Relaxed surfaces of PrSe2SnTeK (P3m1)

Miller indices refer to the conventional cell with roughly a = 4.4 Å, c = 11.6 Å. A slab's termination, or an adsorbate's site, needn't be the most stable one. Unless it was free, the lattice is the bulk crystal's, which may come from another functional.

A (01-12) slab (5 K, 5 Pr, 10 Se, 5 Sn and 5 Te atoms), relaxed in r2SCAN+rVV10 with the first 6 atoms held:
30
Lattice="4.3701 0 0 0 13.888 0 0 0 28.6092" pbc="T T F"
Se 0 0.009 14.126
K 2.185 11.436 14.221
Pr 2.185 2.07 14.291
Sn 2.185 6.631 14.336
Se 0 4.11 14.47
Te 0 8.719 14.483
K 2.185 7.192 7.746
Se 0 9.682 7.79
Te 0 4.379 8.167
Pr 2.185 11.588 8.178
Se 0 13.661 8.183
Sn 2.185 2.305 8.292
Se 2.185 11.71 11.041
Se 2.185 1.948 11.112
K 0 9.224 11.092
Pr 0 13.766 11.127
Sn 0 4.579 11.172
Te 2.185 6.586 11.234
Se 2.185 2.011 17.23
Pr 0 4.045 17.48
Se 2.185 6.107 17.509
K 0 13.428 17.495
Sn 0 8.671 17.707
Te 2.185 10.747 17.764
Se 0 4.175 20.435
Pr 2.185 6.264 20.368
Se 0 8.173 20.601
K 2.185 1.738 20.754
Sn 2.185 11.008 20.765
Te 0 12.986 20.888

A (11-20) slab (5 K, 5 Pr, 10 Se, 5 Sn and 5 Te atoms), relaxed in r2SCAN+rVV10:
30
Lattice="7.5692 0 0 0 11.644 0 0 0 24.3002" pbc="T T F"
K 2.666 7.891 7.572
Te 0.076 5.402 7.68
Se 5.076 10.138 7.79
Se 2.24 1.658 7.933
Sn 5.374 3.736 7.93
Pr 7.434 0.071 8.07
Sn 1.291 3.703 9.832
Te 3.828 5.402 9.773
K 6.289 7.846 9.829
Pr 3.688 0.024 9.889
Se 1.194 9.967 9.926
Se 6.241 1.744 10.054
Se 2.429 1.56 12.15
Sn 5.172 4.031 12.15
Te 0.002 5.618 12.15
K 2.592 7.827 12.15
Se 4.997 10.045 12.15
Pr 7.541 11.565 12.15
Se 6.241 1.744 14.246
Pr 3.688 0.024 14.411
Se 1.194 9.967 14.374
Sn 1.291 3.703 14.468
Te 3.828 5.402 14.527
K 6.289 7.846 14.471
Pr 7.434 0.071 16.23
Se 2.24 1.658 16.368
Sn 5.374 3.736 16.37
Se 5.076 10.138 16.51
Te 0.076 5.402 16.62
K 2.666 7.891 16.728

A (01-13) slab (5 K, 5 Pr, 10 Se, 5 Sn and 5 Te atoms), relaxed in r2SCAN+rVV10 with the first 11 atoms held:
30
Lattice="4.3701 0 0 -2.185 16.2632 0 0 0 28.4854" pbc="T T F"
Te 2.185 11.849 12.313
Sn 0 9.772 12.576
Se 2.185 7.326 13.199
Pr 0 5.291 13.422
Se 2.185 3.237 13.662
K 0 0.842 14.236
Te 0 14.491 15.023
Sn 2.185 12.414 15.286
Se 0 9.968 15.909
Pr 2.185 7.933 16.132
Se 0 5.879 16.372
Se 2.185 1.9 7.864
Pr 2.185 16.223 8.242
Se 0 14.206 8.292
K 2.185 11.844 8.655
Te 0 9.151 9.695
Sn 2.185 7.119 10.252
Se 0 4.795 10.549
Pr 2.185 2.707 10.603
Se 0 0.667 11.061
K 0 14.469 11.499
K 2.185 3.462 16.925
Te 0 0.833 17.674
Sn 0 14.961 17.963
Se 2.185 12.589 18.5
Pr 0 10.64 18.656
Se 2.185 8.605 19.054
K 0 6.23 19.712
Te 2.185 3.561 20.391
Sn 0 1.616 20.521

A (01-11) slab (8 K, 8 Pr, 16 Se, 8 Sn and 8 Te atoms), relaxed in r2SCAN+rVV10 with the first 20 atoms held:
48
Lattice="8.7402 0 0 -2.185 12.2436 0 0 0 29.957" pbc="T T F"
Te 0 7.55 12.062
Te 4.37 7.55 12.062
K 2.185 10.242 12.514
K 6.555 10.242 12.514
Se 2.185 0.401 13.06
Se 6.555 0.401 13.06
Pr 0 2.348 13.753
Pr 4.37 2.348 13.753
Se 2.185 4.272 14.454
Se 6.555 4.272 14.454
Sn 0 6.741 14.979
Sn 4.37 6.741 14.979
Te 2.185 8.72 15.662
Te 6.555 8.72 15.662
K 0 11.412 16.113
K 4.37 11.412 16.113
Se 0 1.57 16.659
Se 4.37 1.57 16.659
Pr 2.185 3.518 17.353
Pr 6.555 3.518 17.353
Sn 0.005 4.464 8.138
Te 2.208 6.245 8.46
Te 6.532 6.235 8.456
K -0.008 8.983 8.799
K 4.382 9.056 8.788
Se 2.187 11.502 9.447
Se 6.551 11.533 9.485
Pr 2.215 1.034 10.246
Pr 6.522 1.041 10.247
Se 0.002 3.11 10.796
Se 4.367 3.013 10.887
Sn 2.21 5.597 11.289
Sn 6.53 5.596 11.288
Se 4.37 5.449 18.012
Se 0 5.489 18.032
Sn 2.09 8.07 18.597
Sn 6.652 8.076 18.598
Te 0.005 10.01 19.328
Te 4.366 9.855 19.526
K 4.354 0.424 19.846
K 0.012 0.398 19.851
Se 2.101 2.86 20.323
Se 6.637 2.852 20.321
Pr 4.37 4.739 20.742
Pr -0.001 4.92 20.792
Se 2.325 6.594 21.716
Se 6.414 6.593 21.719
Sn 4.369 8.331 22.141

A (0001) slab (4 K, 4 Pr, 8 Se, 4 Sn and 4 Te atoms), relaxed in r2SCAN+rVV10 with the first 12 atoms held:
24
Lattice="8.7402 0 0 -4.3701 7.5692 0 0 0 27.204" pbc="T T F"
K 0 2.523 11.872
K 4.37 2.523 11.872
K -2.185 6.308 11.872
K 2.185 6.308 11.872
Se 2.185 1.262 13.987
Se 6.555 1.262 13.987
Se 0 5.046 13.987
Se 4.37 5.046 13.987
Pr 0 0 15.625
Pr 4.37 0 15.625
Pr -2.185 3.785 15.625
Pr 2.185 3.785 15.625
Sn 2.082 1.321 7.997
Sn 6.658 1.321 7.997
Sn 0 4.927 7.997
Te 4.37 0 9.433
Te 2.234 3.813 9.467
Te 6.506 3.813 9.467
Te 4.37 7.512 9.467
Se 0 2.523 17.089
Se 4.37 2.629 17.314
Se -2.276 6.255 17.314
Se 2.276 6.255 17.314
Sn 4.37 5.046 18.646
